Relaxed point defects in Zn3Al4Ga2Se12 (C2)

Each is one defect in a periodic cell, named by the atoms that it adds and removes. Nearby atoms may have rearranged, and its site needn't be the most stable one. Unless it was free, the lattice is the bulk crystal's, which may come from another functional.

Al in place of one Se atom (Al13Ga6Se35Zn9, charge +3), loosely relaxed in r2SCAN+rVV10:
63
Lattice="0 -10.8987 0 -5.2499 -5.4494 -10.4805 10.4884 -5.4494 -5.2456" pbc="T T T"
Se 3.324 -20.562 -14.754
Se 6.068 -12.22 -13.951
Ga 1.613 -16.343 -13.875
Zn 4.127 -18.707 -13.53
Al 4.269 -13.697 -13.108
Se -0.148 -14.978 -12.993
Se 2.613 -12.205 -12.307
Se 2.663 -17.522 -12.1
Al 6.414 -10.758 -11.867
Zn 0.956 -8.203 -11.382
Se 5.161 -15.046 -11.328
Al 0.81 -13.571 -11.343
Se -3.595 -9.559 -11.305
Al 3.832 -10.844 -10.656
Se 7.812 -12.231 -10.453
Se -0.926 -6.73 -10.548
Se -0.825 -12.115 -10.406
Zn -2.689 -13.574 -9.732
Se 1.992 -9.658 -9.745
Se 1.694 -15.007 -9.59
Al -2.537 -8.191 -9.631
Al 6.083 -13.699 -9.533
Zn 6.251 -7.832 -9.242
Se -4.398 -12.103 -8.887
Se 4.26 -6.649 -8.861
Se 4.42 -12.21 -8.686
Ga -0.062 -5.592 -8.635
Ga 8.725 -10.867 -8.546
Se -1.658 -9.602 -7.958
Se 7.081 -15.08 -7.907
Al 2.583 -13.582 -7.863
Zn 2.648 -8.223 -7.872
Se -1.985 -15.047 -7.711
Se 6.838 -9.598 -7.745
Ga -3.496 -10.894 -7.079
Ga 5.217 -16.353 -7.035
Se 0.795 -12.189 -7.04
Se 9.549 -6.751 -7.005
Se 0.97 -6.702 -6.855
Se 9.639 -12.186 -6.848
Zn -0.693 -8.258 -6.17
Se 3.386 -14.993 -6.09
Al -0.907 -13.602 -6.061
Zn 7.813 -13.59 -6.079
Se 3.56 -9.663 -6.147
Al 7.78 -8.133 -6.063
Al 10.421 -16.139 -5.299
Se 5.998 -12.138 -5.272
Se -2.555 -12.121 -5.216
Al 1.709 -10.774 -5.228
Se 6.119 -6.697 -5.177
Se 8.753 -9.619 -4.423
Zn 4.249 -8.143 -4.386
Se 0.035 -4.129 -4.36
Al 4.357 -13.6 -4.349
Se -0.15 -9.659 -4.306
Se 2.5 -6.663 -3.612
Se 2.611 -12.179 -3.437
Se 5.302 -4.14 -2.713
Zn 0.855 -8.165 -2.648
Al 0.865 -2.68 -2.587
Ga 3.5 -5.485 -1.835
Se 1.826 -9.661 -0.934

Al in place of one Se atom (Al13Ga6Se35Zn9, charge -1), loosely relaxed in r2SCAN+rVV10:
63
Lattice="0 -10.8987 0 -5.2499 -5.4494 -10.4805 10.4884 -5.4494 -5.2456" pbc="T T T"
Al 5.249 -21.637 -15.693
Se 3.396 -20.491 -14.793
Se 3.523 -15.003 -14.848
Ga 1.641 -16.319 -13.874
Zn 4.344 -19.005 -13.064
Al 4.337 -13.533 -13.104
Se 0.117 -9.605 -13.139
Se 2.604 -12.089 -12.346
Se 2.589 -17.49 -12.018
Se -3.418 -15.065 -11.383
Al 1 -13.771 -11.419
Se 5.308 -9.589 -11.391
Se 5.172 -14.965 -11.335
Zn 0.811 -8.153 -11.277
Se -0.712 -12.269 -10.463
Se 7.8 -12.146 -10.55
Al 3.483 -10.766 -10.477
Se -1.041 -6.773 -10.515
Al 2.168 -15.414 -9.847
Zn 6.016 -8.073 -9.656
Zn -2.59 -13.64 -9.585
Al 6.125 -13.525 -9.597
Se 1.652 -9.623 -9.551
Al -2.632 -8.217 -9.614
Se -4.434 -12.168 -8.859
Se 4.175 -6.61 -8.826
Se 4.452 -12.087 -8.655
Ga 8.69 -10.906 -8.677
Se -4.346 -6.744 -8.686
Ga 0.241 -5.57 -8.74
Se 7.049 -15.014 -7.975
Al 2.777 -13.785 -7.969
Se -1.686 -9.618 -7.941
Se -1.688 -15.101 -7.829
Se 6.897 -9.517 -7.802
Zn 2.525 -8.187 -7.78
Ga 5.24 -16.32 -7.05
Se 0.949 -12.298 -7.075
Ga -3.476 -10.956 -7.088
Se 0.862 -6.788 -6.755
Al -0.876 -13.619 -6.194
Se 3.593 -9.689 -6.196
Zn 7.914 -13.605 -6.115
Al 7.842 -8.141 -6.119
Se 3.498 -15.004 -5.977
Zn -0.872 -8.241 -6.037
Al 1.758 -10.849 -5.289
Se -2.555 -12.173 -5.225
Se 6.08 -12.174 -5.246
Se 6.17 -6.702 -5.235
Zn 4.273 -8.134 -4.484
Se 0.034 -4.094 -4.391
Al 4.44 -13.61 -4.285
Se -0.076 -9.741 -4.303
Se 2.542 -6.681 -3.619
Se 2.648 -12.205 -3.43
Se 5.078 -9.528 -2.658
Zn 0.876 -8.191 -2.651
Al 0.894 -2.733 -2.604
Ga 3.59 -5.581 -1.811
Se -0.83 -6.698 -1.673
Se -0.866 -1.301 -1.746
Se 1.696 -4.198 -0.866

Al in place of one Se atom (Al13Ga6Se35Zn9, charge -3), relaxed in r2SCAN+rVV10:
63
Lattice="0 -10.8987 0 -5.2499 -5.4494 -10.4805 10.4884 -5.4494 -5.2456" pbc="T T T"
Se 3.489 -14.995 -14.837
Se 6.126 -12.208 -13.949
Ga 1.604 -16.321 -13.823
Zn 4.407 -19.091 -13.146
Al 4.301 -13.53 -13.09
Se -0.071 -14.915 -12.96
Se 2.576 -12.141 -12.283
Se 2.655 -17.67 -12.142
Se -3.42 -15.072 -11.36
Se 5.227 -14.993 -11.371
Se 5.363 -9.623 -11.426
Zn 0.776 -8.159 -11.264
Al 1.116 -13.87 -10.932
Al -5.245 -16.223 -10.476
Se 7.797 -12.18 -10.511
Al 3.524 -10.788 -10.507
Se -0.971 -6.697 -10.478
Se -0.767 -12.23 -10.447
Al 2.657 -15.748 -10.086
Zn 6.106 -8.153 -9.664
Zn -2.566 -13.623 -9.551
Al 6.064 -13.524 -9.569
Se 1.697 -9.631 -9.575
Al -2.574 -8.148 -9.649
Se -4.416 -12.156 -8.868
Ga 0.479 -16.01 -8.825
Se 4.295 -6.765 -8.807
Se 4.351 -12.141 -8.687
Ga 8.701 -10.94 -8.647
Al 2.39 -13.876 -8.421
Se 7.002 -15.006 -7.952
Se -1.642 -9.573 -7.982
Se -1.73 -15.078 -7.776
Se 6.905 -9.574 -7.77
Zn 2.506 -8.19 -7.766
Ga -3.423 -10.921 -7.121
Ga 5.153 -16.288 -7.033
Se 0.868 -12.224 -7.004
Se 9.576 -6.75 -7.023
Se 9.656 -12.156 -6.864
Se 0.886 -6.684 -6.872
Al -0.901 -13.575 -6.18
Se 3.421 -14.911 -6.109
Zn 7.867 -13.595 -6.097
Se 3.552 -9.673 -6.121
Zn -0.8 -8.157 -6.107
Al 7.8 -8.136 -6.105
Se 6.039 -12.162 -5.221
Se -2.567 -12.138 -5.214
Al 1.699 -10.835 -5.244
Se 6.119 -6.708 -5.232
Se 8.633 -15.103 -4.353
Se 0.006 -4.096 -4.377
Al 4.372 -13.649 -4.343
Se -0.105 -9.648 -4.294
Zn 4.278 -8.185 -4.345
Se 2.518 -6.674 -3.619
Se 2.626 -12.199 -3.414
Se 5.302 -4.147 -2.666
Zn 0.886 -8.176 -2.611
Al 0.87 -2.721 -2.608
Ga 3.538 -5.579 -1.784
Se 1.664 -4.145 -0.855

Al in place of one Se atom (Al13Ga6Se35Zn9, charge +2, atomic moments summing to 0.4 μB), relaxed in r2SCAN+rVV10:
63
Lattice="0 -10.8987 0 -5.2499 -5.4494 -10.4805 10.4884 -5.4494 -5.2456" pbc="T T T"
Se 3.335 -20.556 -14.738
Ga 1.624 -16.343 -13.898
Se 6.072 -12.137 -13.859
Zn 4.145 -18.714 -13.496
Al 4.294 -13.652 -13.108
Se -0.167 -15.008 -13.018
Se 2.541 -12.244 -12.327
Se 2.643 -17.523 -12.103
Se -3.427 -15.112 -11.391
Al 6.311 -10.359 -11.449
Zn 0.926 -8.197 -11.369
Se 5.166 -15.025 -11.327
Al 0.777 -13.61 -11.35
Se -3.6 -9.53 -11.289
Al 3.697 -10.91 -10.636
Se -0.937 -6.718 -10.525
Se 7.77 -12.154 -10.438
Se -0.834 -12.13 -10.406
Zn -2.673 -13.601 -9.681
Se 1.893 -9.679 -9.72
Zn 6.22 -8.229 -9.713
Se 1.717 -15.028 -9.612
Al -2.6 -8.121 -9.591
Al 6.073 -13.658 -9.543
Se 4.374 -6.797 -8.968
Se -4.38 -12.106 -8.844
Se 4.375 -12.218 -8.663
Ga -0.066 -5.551 -8.625
Ga 8.727 -10.882 -8.517
Se -1.674 -9.557 -7.952
Se 7.093 -15.061 -7.944
Al 2.581 -13.626 -7.855
Zn 2.676 -8.216 -7.922
Se -1.931 -15.019 -7.701
Se 6.87 -9.592 -7.749
Ga 5.272 -16.451 -7.156
Se 0.827 -12.186 -7.045
Ga -3.462 -10.892 -7.034
Se 9.572 -6.73 -6.992
Se 0.994 -6.705 -6.881
Se 9.664 -12.198 -6.824
Se 3.567 -9.641 -6.157
Zn -0.707 -8.21 -6.164
Se 3.439 -15.066 -6.139
Al -0.9 -13.562 -6.063
Zn 7.833 -13.613 -6.082
Al 7.793 -8.129 -6.097
Se 6.008 -12.158 -5.29
Al 10.446 -16.17 -5.237
Se -2.529 -12.091 -5.16
Al 1.723 -10.761 -5.244
Se 6.127 -6.696 -5.21
Al 4.361 -13.634 -4.39
Se 8.761 -9.594 -4.422
Zn 4.254 -8.126 -4.39
Se 0.03 -4.117 -4.356
Se -0.137 -9.641 -4.32
Se 2.499 -6.661 -3.591
Se 2.621 -12.196 -3.47
Se 5.289 -4.138 -2.711
Zn 0.862 -8.18 -2.628
Al 0.864 -2.676 -2.593
Ga 3.487 -5.472 -1.813

Al in place of one Se atom (Al13Ga6Se35Zn9, charge -2, atomic moments summing to 0.4 μB), loosely relaxed in r2SCAN+rVV10:
63
Lattice="0 -10.8987 0 -5.2499 -5.4494 -10.4805 10.4884 -5.4494 -5.2456" pbc="T T T"
Se 3.515 -15.001 -14.838
Ga 1.638 -16.339 -13.859
Zn 4.352 -19.049 -13.107
Al 4.319 -13.543 -13.081
Se 2.598 -12.084 -12.334
Se 2.625 -17.585 -12.091
Se -3.411 -15.078 -11.377
Se 5.336 -9.604 -11.408
Se 5.16 -15.001 -11.331
Al 1.008 -13.755 -11.292
Zn 0.812 -8.152 -11.286
Al -5.236 -16.212 -10.462
Se -0.746 -12.231 -10.456
Se 7.8 -12.174 -10.533
Al 3.501 -10.762 -10.49
Se -1.01 -6.746 -10.502
Al 2.284 -15.402 -9.898
Zn -2.582 -13.637 -9.574
Al 6.088 -13.536 -9.594
Se 1.666 -9.625 -9.563
Al -2.606 -8.194 -9.624
Zn 6.064 -8.123 -9.642
Se -4.424 -12.175 -8.862
Ga 0.305 -16.331 -8.76
Se 4.25 -6.691 -8.821
Se 4.432 -12.079 -8.659
Ga 8.7 -10.933 -8.663
Se -4.354 -6.762 -8.69
Al 2.658 -13.755 -8.055
Se 7.032 -15.013 -7.975
Se -1.66 -9.611 -7.966
Se -1.714 -15.097 -7.805
Se 6.912 -9.56 -7.774
Zn 2.543 -8.187 -7.785
Ga 5.218 -16.325 -7.055
Ga -3.467 -10.933 -7.098
Se 0.902 -12.247 -7.03
Se 0.884 -6.76 -6.795
Al -0.892 -13.611 -6.185
Se 3.579 -9.683 -6.16
Zn 7.9 -13.607 -6.118
Zn -0.842 -8.217 -6.078
Al 7.833 -8.146 -6.111
Se 3.472 -14.974 -6.029
Se 6.063 -12.172 -5.252
Al 1.733 -10.828 -5.259
Se -2.556 -12.167 -5.224
Se 6.161 -6.704 -5.231
Zn 4.286 -8.147 -4.433
Se 0.031 -4.105 -4.389
Se 8.643 -15.081 -4.348
Al 4.417 -13.621 -4.312
Se -0.096 -9.702 -4.294
Se 2.533 -6.679 -3.622
Se 2.64 -12.203 -3.425
Se 5.334 -4.153 -2.667
Se 5.116 -9.516 -2.605
Zn 0.887 -8.189 -2.635
Al 0.883 -2.731 -2.61
Ga 3.553 -5.565 -1.801
Se -0.884 -1.304 -1.764
Se -0.821 -6.708 -1.648
Se 1.67 -4.173 -0.857

Al in place of one Zn atom (Al13Ga6Se36Zn8, charge +1), relaxed in r2SCAN+rVV10:
63
Lattice="0 -10.8987 0 -5.2499 -5.4494 -10.4805 10.4884 -5.4494 -5.2456" pbc="T T T"
Se 3.426 -20.512 -14.785
Se 6.027 -17.643 -14.079
Ga 1.7 -16.382 -13.917
Al 4.37 -19.08 -13.108
Al 4.368 -13.618 -13.111
Se -0.082 -15.047 -13.013
Se 2.591 -12.211 -12.289
Se 2.702 -17.652 -12.146
Al 0.829 -13.615 -11.351
Se 5.304 -9.618 -11.43
Se 5.188 -15.034 -11.338
Zn 0.877 -8.21 -11.32
Al -5.219 -16.251 -10.481
Se 7.796 -12.157 -10.538
Al 3.459 -10.803 -10.49
Se -0.933 -6.717 -10.529
Se -0.83 -12.165 -10.441
Se 1.793 -15.031 -9.634
Zn -2.638 -13.656 -9.641
Al 6.16 -13.61 -9.61
Se 1.653 -9.655 -9.552
Al -2.59 -8.169 -9.618
Zn 6.084 -8.122 -9.617
Se 4.289 -6.701 -8.864
Se 4.394 -12.197 -8.711
Se -4.345 -6.755 -8.683
Ga 8.707 -10.951 -8.647
Ga -0.027 -5.515 -8.631
Se -1.675 -9.602 -7.959
Se 7.076 -15.041 -7.946
Al 2.62 -13.608 -7.87
Se -1.828 -15.048 -7.772
Se 6.903 -9.583 -7.798
Zn 2.629 -8.186 -7.838
Ga 5.271 -16.402 -7.086
Ga -3.463 -10.931 -7.058
Se 0.854 -12.198 -7.04
Se 9.586 -6.745 -7.029
Se 0.942 -6.714 -6.856
Se 3.602 -9.666 -6.158
Se 3.448 -15.023 -6.108
Al -0.895 -13.611 -6.126
Zn 7.894 -13.582 -6.127
Zn -0.833 -8.169 -6.095
Al 7.824 -8.161 -6.129
Se 6.047 -12.167 -5.294
Se -2.553 -12.163 -5.201
Al 1.747 -10.774 -5.245
Se 6.186 -6.712 -5.2
Al 4.387 -13.612 -4.368
Se 8.79 -9.587 -4.399
Zn 4.323 -8.168 -4.395
Se 0.041 -4.125 -4.385
Se -0.106 -9.663 -4.331
Se 2.548 -6.713 -3.633
Se 2.638 -12.201 -3.45
Se 5.322 -4.146 -2.718
Zn 0.863 -8.186 -2.643
Al 0.871 -2.712 -2.622
Ga 3.52 -5.513 -1.86
Se -0.8 -6.703 -1.625
Se 1.841 -9.655 -0.93
Se 1.7 -4.134 -0.858

Zn in place of one Al atom (Al31Ga16Se96Zn25, charge -1), relaxed in r2SCAN+rVV10:
168
Lattice="-3.4924 10.8987 10.484 -3.4924 -10.8987 10.484 15.7383 0 5.2348" pbc="T T T"
Se 0.897 -1.311 1.787
Ga 5.204 -0.058 1.853
Al -0.872 -2.717 2.621
Se 3.419 1.316 2.707
Se 6.193 -1.254 3.627
Se 0.091 1.246 4.32
Zn 4.422 -2.715 4.392
Se 8.707 1.316 4.374
Al 4.336 2.739 4.372
Se 2.563 -1.265 5.197
Al -1.745 0.123 5.243
Se 11.43 -1.265 5.278
Al 0.909 -2.709 6.116
Zn 9.571 -2.715 6.084
Se 5.287 1.316 6.101
Zn 0.83 2.741 6.081
Se 13.902 1.244 6.156
Se 7.8 -1.253 6.847
Se -0.942 -6.696 6.86
Se -0.943 4.195 6.857
Se -0.855 -1.31 7.031
Ga 3.459 -0.056 7.095
Se 1.833 -4.129 7.778
Se 10.576 1.317 7.768
Se 10.417 -4.136 7.94
Zn 6.125 -2.728 7.857
Se 1.671 1.317 7.944
Zn -2.615 2.723 7.868
Al 6.124 2.734 7.857
Ga 0.035 -5.494 8.638
Ga 8.79 -0.056 8.62
Ga 0.052 5.39 8.627
Se 4.354 -6.76 8.692
Se 13.096 -1.31 8.686
Se 4.352 4.138 8.689
Se 4.454 -1.252 8.864
Al 2.585 -8.161 9.607
Se 7.089 -4.207 9.553
Se -1.776 -4.122 9.633
Zn 2.681 -2.713 9.638
Al 11.337 -2.716 9.608
Se -1.65 1.25 9.554
Se 6.965 1.321 9.618
Al 2.588 2.737 9.61
Zn 11.433 2.745 9.619
Se 7.083 6.694 9.56
Se -1.779 6.766 9.621
Zn 2.681 8.178 9.635
Se 9.561 -6.717 10.43
Se 0.833 -1.265 10.429
Se 9.562 4.186 10.432
Al -3.492 -10.776 10.481
Se 0.938 -6.714 10.527
Al 5.254 -5.331 10.479
Se 9.679 -1.269 10.515
Al -3.452 0.083 10.511
Se 0.939 4.181 10.529
Al 5.247 5.568 10.477
Zn -0.932 -8.155 11.341
Se 12.28 -4.131 11.339
Zn 7.821 -2.719 11.325
Se 3.539 1.324 11.342
Zn -0.924 2.725 11.325
Se 12.278 6.778 11.326
Se 3.417 -4.208 11.399
Al -0.853 -2.673 11.371
Se 12.155 1.251 11.391
Al 7.916 2.737 11.352
Se 3.412 6.69 11.406
Al -0.835 8.182 11.351
Se -2.683 -6.689 12.119
Se 6.051 -1.25 12.089
Se -2.692 4.194 12.097
Se 6.148 -6.76 12.267
Ga 10.449 -5.507 12.332
Se -2.557 -1.282 12.281
Ga 1.713 -0.066 12.328
Se 6.147 4.139 12.264
Ga 10.467 5.405 12.321
Se 0.076 -4.124 13.017
Se 8.827 1.312 13.015
Se 0.085 6.765 13.02
Zn -4.365 -8.163 13.103
Al 4.377 -8.164 13.102
Zn -4.365 -2.718 13.105
Zn 4.377 -2.725 13.102
Al 13.111 -2.718 13.11
Zn -4.365 2.705 13.104
Al 4.379 2.733 13.101
Zn 4.376 8.169 13.103
Se 8.655 -4.136 13.168
Se -0.07 1.315 13.187
Se 8.668 6.769 13.182
Se 2.608 -6.758 13.933
Ga -1.734 -5.463 13.91
Se 11.346 -1.323 13.946
Ga 7.043 -0.07 13.873
Se 2.609 4.141 13.933
Ga -1.702 5.383 13.871
Se 11.442 -6.705 14.1
Se 2.705 -1.249 14.11
Se 11.441 4.201 14.099
Se 5.34 -4.203 14.802
Se -3.421 1.233 14.813
Se 5.342 6.693 14.805
Al 9.592 8.189 14.843
Zn 9.67 -8.159 14.879
Se -3.528 -4.158 14.903
Zn 0.93 -2.718 14.868
Al 9.589 -2.75 14.868
Se 5.215 1.319 14.86
Al 0.847 2.734 14.85
Zn 9.69 2.72 14.877
Se -3.524 6.768 14.866
Se 7.807 -6.718 15.667
Al 3.504 -5.328 15.723
Se -0.928 -1.273 15.683
Se 7.82 4.176 15.675
Al 3.504 5.566 15.723
Se -0.799 -6.719 15.774
Se 7.937 -1.273 15.761
Se -0.811 4.175 15.767
Se 10.538 -4.156 16.54
Al 6.167 -8.159 16.587
Se 1.668 -4.204 16.643
Al -2.58 -2.751 16.575
Zn 6.082 -2.718 16.577
Se 10.43 1.232 16.631
Se 1.794 1.319 16.583
Zn -2.682 2.721 16.568
Al 6.162 2.735 16.593
Se 1.666 6.693 16.64
Se 10.533 6.769 16.579
Se 4.305 -1.248 17.333
Se 4.402 -6.76 17.511
Ga 8.745 -5.463 17.531
Se -4.338 -1.324 17.496
Se 4.399 4.139 17.511
Ga -0.034 -0.07 17.571
Ga 8.713 5.382 17.572
Se -1.648 -4.136 18.275
Al -6.103 -2.719 18.334
Zn 2.632 -2.724 18.341
Se 7.079 1.316 18.257
Al 2.63 2.731 18.343
Se 6.935 -4.126 18.427
Se -1.818 1.311 18.428
Ga 5.297 -0.065 19.114
Se 9.565 -1.28 19.16
Se 9.692 -6.69 19.323
Se 9.7 4.192 19.347
Se 0.957 -1.251 19.354
Al 7.862 -2.673 20.073
Se -5.147 1.252 20.052
Se 3.47 1.321 20.103
Zn 7.932 2.725 20.121
Se -2.67 -1.269 20.926
Al 10.462 0.082 20.931
Se 6.175 -1.266 21.013
Zn 4.327 -2.712 21.806
Se 0.044 1.322 21.826
Al 4.42 2.737 21.833
Se 8.658 1.247 21.89
Se 2.553 -1.252 22.579
Se 5.337 1.316 23.499
Zn 9.622 2.722 23.575
Ga 3.549 -0.058 24.349
Se 7.863 -1.31 24.411
